Relaxed point defects in NaLaVO4 (P4/nmm)

Each is one defect in a periodic cell, named by the atoms that it adds and removes. Nearby atoms may have rearranged, and its site needn't be the most stable one. Unless it was free, the lattice is the bulk crystal's, which may come from another functional.

One interstitial He atom (HeLa8Na8O32V8), relaxed in r2SCAN with the lattice free:
57
Lattice="0 -7.5596 0 3.7798 -3.7797 -12.577 15.1191 0.0002 -25.1538" pbc="T T T"
O 16.064 -10.601 -32.488
O 16.064 -6.435 -32.488
He 16.064 -8.518 -31.386
Na 16.064 -6.528 -30.142
Na 16.064 -2.946 -30.143
V 14.148 -8.517 -28.628
V 14.168 -4.737 -28.603
O 16.064 -0.957 -28.314
O 14.173 -6.629 -28.202
O 14.173 -2.845 -28.202
La 12.284 -10.42 -26.53
La 12.284 -6.614 -26.531
O 14.233 -8.517 -26.051
O 14.186 -4.737 -26.067
O 12.284 -6.57 -24.146
O 12.284 -2.904 -24.146
La 14.164 -4.737 -23.658
La 14.188 -0.958 -23.665
O 12.284 -8.517 -22.097
O 10.397 -6.629 -21.994
O 10.397 -2.846 -21.994
O 12.284 -4.737 -21.883
V 12.284 -6.654 -21.569
V 12.284 -2.821 -21.569
Na 10.295 -4.737 -20.054
Na 10.395 -8.518 -20.004
O 8.505 -10.386 -19.922
O 8.505 -6.647 -19.922
O 10.199 -4.737 -17.708
O 10.376 -0.957 -17.697
Na 8.505 -6.631 -17.615
Na 8.505 -2.845 -17.614
V 6.641 -4.737 -16.051
V 6.621 -8.517 -16.026
O 6.616 -6.625 -15.625
O 6.616 -2.849 -15.626
O 8.505 -0.957 -15.606
O 8.505 -4.737 -15.522
La 4.725 -10.418 -13.962
La 4.725 -6.617 -13.962
O 6.603 -8.517 -13.49
O 6.556 -4.737 -13.474
O 4.725 -6.64 -11.552
O 4.725 -2.834 -11.551
La 6.601 -4.737 -11.089
La 6.625 -0.958 -11.081
O 2.833 -6.626 -9.417
O 4.725 -4.737 -9.438
O 2.833 -2.849 -9.417
O 4.725 -0.957 -9.396
V 4.725 -6.621 -9.016
V 4.725 -2.854 -9.017
Na 2.934 -8.517 -7.477
Na 2.835 -4.738 -7.427
O 2.854 -4.737 -5.121
O 3.031 -0.958 -5.131
O 0.945 -4.738 -3.067
